Relaxed structures from a DFT study of the etch step (*O)2SiF2 + ClF3(g) → (*O)SiF3 + *OClF2 (ClF3 breaking the Si-O back bond; once the site has reacted with 1 HF) on α-cristobalite SiO2(101) with 4.9 F per nm²

They can include metastable forms, forms that only their symmetry keeps from distorting, and reference structures, such as a clean host or a free molecule. Many lattices were held, and may come from another functional. Learned potentials proposed many of the starting structures, and made any amorphous part.

A slab (1 Cl, 12 F, 9 H, 56 O and 32 Si atoms), relaxed in r2SCAN+rVV10 with the first 40 atoms held:
110
Lattice="12.8567 0 0 -2.0524 12.6918 0 0 0 25" pbc="T T F"
H 7.08 2.814 6
H 3.353 5.987 6
H -0.375 9.16 6
H 8.755 12.333 6
H 1.73 0.184 6.474
H 10.859 3.357 6.474
H 7.132 6.53 6.474
H 3.405 9.703 6.474
O 5.86 1.102 7.332
O 2.133 4.275 7.332
O 11.262 7.448 7.332
O 7.535 10.621 7.332
Si 6.589 2.542 7.355
Si 2.862 5.715 7.355
Si -0.866 8.888 7.355
Si 8.264 12.061 7.355
Si 2.254 0.295 7.843
O 9.267 0.518 7.774
Si 11.383 3.467 7.843
O 5.539 3.691 7.774
Si 7.656 6.64 7.843
O 1.812 6.864 7.774
Si 3.929 9.813 7.843
O 10.941 10.037 7.774
O 0 2.816 7.898
O 9.129 5.989 7.898
O 5.402 9.162 7.898
O 1.675 12.335 7.898
Si 5.232 0.017 8.345
O 2.383 1.84 8.29
Si 1.505 3.19 8.345
O 11.512 5.013 8.29
Si 10.634 6.363 8.345
O 7.785 8.186 8.29
Si 6.907 9.536 8.345
O 4.058 11.358 8.29
O 7.806 2.577 8.414
O 4.078 5.75 8.414
O 0.351 8.923 8.414
O 9.481 12.096 8.414
Si 9.1 1.713 8.848
Si 5.375 4.894 8.843
Si 1.65 8.064 8.847
Si 10.774 11.238 8.839
O 10.405 2.671 8.87
O 6.683 5.842 8.866
O 2.95 9.026 8.866
O -0.774 12.193 8.869
O 1.549 3.86 9.812
O 10.68 7.011 9.825
O 6.985 10.183 9.817
O 5.245 0.61 9.87
O 8.901 1.094 10.336
O 5.158 4.302 10.328
O 1.475 7.45 10.329
O 10.546 10.64 10.315
Si 1.145 3.574 11.343
O 9.599 5.19 11.327
Si 10.214 6.679 11.335
O 5.809 8.374 11.273
Si 6.456 9.854 11.31
Si 4.75 0.392 11.386
O 0.642 2.047 11.423
O 11.243 0.733 11.505
O 2.052 11.635 11.546
O 7.388 3.837 11.625
O -0.099 10.101 11.625
Si 9.723 1.227 11.719
O 5.278 10.857 11.747
Si 5.903 4.439 11.76
O 0.004 4.607 11.819
O 3.632 6.956 11.8
Si 2.146 7.582 11.798
O 9.105 7.748 11.814
Si -1.587 10.715 11.756
O 3.719 1.519 11.88
H 5.506 11.765 11.977
O 6.203 0.649 12.249
Si 12.667 0.94 12.23
O 9.722 2.747 12.242
Si 8.85 4.099 12.244
O 6.018 5.97 12.244
O 2.259 9.128 12.245
O 2.433 3.776 12.297
O 11.478 6.776 12.334
Si 5.133 7.31 12.268
O 7.73 9.927 12.315
Si 1.321 10.426 12.327
O -1.435 12.249 12.253
O 9.066 0.223 12.819
Si 3.62 2.834 12.825
O 5.019 3.615 12.832
Si -0.129 5.882 12.81
O 1.217 6.759 12.826
Si 8.989 9.034 12.789
O 10.367 9.867 12.78
F 12.434 1.452 13.703
F 7.302 2.181 13.75
F 8.76 4.658 13.71
F 5.125 7.892 13.729
F 1.004 10.772 13.824
Cl 6.153 0.876 13.882
F 2.963 12.264 14.067
F 3.304 2.374 14.291
F -0.387 5.368 14.269
F 8.733 8.555 14.26
F 8.813 11.752 14.319
Si 7.373 12.375 14.294
F 6.321 11.292 14.694
F 9.382 0.841 15.341

A slab (1 Cl, 12 F, 9 H, 56 O and 32 Si atoms), relaxed in r2SCAN+rVV10 with the first 40 atoms held:
110
Lattice="12.8567 0 0 -2.0524 12.6918 0 0 0 25" pbc="T T F"
H 7.08 2.814 6
H 3.353 5.987 6
H -0.375 9.16 6
H 8.755 12.333 6
H 1.73 0.184 6.474
H 10.859 3.357 6.474
H 7.132 6.53 6.474
H 3.405 9.703 6.474
O 5.86 1.102 7.332
O 2.133 4.275 7.332
O 11.262 7.448 7.332
O 7.535 10.621 7.332
Si 6.589 2.542 7.355
Si 2.862 5.715 7.355
Si -0.866 8.888 7.355
Si 8.264 12.061 7.355
Si 2.254 0.294 7.843
O 9.266 0.518 7.774
Si 11.383 3.467 7.843
O 5.539 3.691 7.774
Si 7.656 6.64 7.843
O 1.812 6.864 7.774
Si 3.929 9.813 7.843
O 10.942 10.037 7.774
O 0 2.816 7.898
O 9.129 5.989 7.898
O 5.402 9.162 7.898
O 1.675 12.335 7.898
Si 5.232 0.017 8.345
O 2.383 1.84 8.29
Si 1.505 3.19 8.345
O 11.512 5.013 8.29
Si 10.634 6.363 8.345
O 7.785 8.186 8.29
Si 6.907 9.536 8.345
O 4.058 11.358 8.29
O 7.806 2.577 8.414
O 4.078 5.75 8.414
O 0.351 8.923 8.414
O 9.48 12.096 8.414
Si 5.378 4.894 8.845
Si 1.651 8.066 8.847
Si 10.774 11.238 8.842
Si 9.098 1.71 8.856
O 10.406 2.666 8.87
O 6.684 5.844 8.867
O 2.952 9.026 8.867
O -0.772 12.191 8.869
O 1.559 3.859 9.815
O 10.657 6.989 9.836
O 6.992 10.182 9.813
O 5.227 0.629 9.861
O 8.864 1.112 10.343
O 5.181 4.298 10.331
O 1.465 7.475 10.335
O 10.55 10.64 10.319
Si 4.65 0.396 11.337
O 0.418 2.072 11.289
Si 1.017 3.567 11.303
O 9.39 5.265 11.336
Si 10.117 6.708 11.332
O 5.799 8.35 11.251
Si 6.399 9.86 11.277
O 5.244 10.928 11.548
O 1.917 11.654 11.484
O 11.107 0.659 11.638
O -0.094 4.66 11.715
Si 9.61 1.25 11.765
O 3.636 1.554 11.794
Si 5.814 4.441 11.815
Si 2.088 7.609 11.822
O 9.06 7.847 11.761
O -0.181 10.089 11.768
Si -1.651 10.756 11.79
O 7.274 3.757 11.858
O 3.581 6.992 11.857
Si 12.572 0.966 12.222
O 9.688 2.803 12.205
O -1.473 12.306 12.229
O 6.035 0.555 12.316
Si 8.78 4.126 12.298
O 5.97 5.976 12.269
Si 5.103 7.328 12.274
O 2.186 9.153 12.293
O 7.622 9.962 12.344
O 2.219 3.685 12.373
O 11.354 6.756 12.371
Si 1.268 10.467 12.372
H 4.723 10.879 12.371
Si 3.487 2.807 12.817
O 4.807 3.706 12.829
Si -0.214 5.88 12.775
O 1.121 6.779 12.809
Si 8.903 9.088 12.786
O 10.247 9.974 12.814
O 8.868 0.401 12.928
F 3.654 11.17 13.603
F 12.479 1.548 13.683
F 5.125 7.959 13.716
F 8.8 4.657 13.779
F 1.043 10.962 13.848
Cl 5.92 0.275 13.911
F -0.425 5.294 14.214
F 8.665 8.546 14.239
F 6.185 1.918 14.296
F 3.246 2.234 14.258
F 8.703 11.955 14.346
Si 7.204 12.421 14.331
F 6.287 11.186 14.619
F 9.043 0.76 15.489
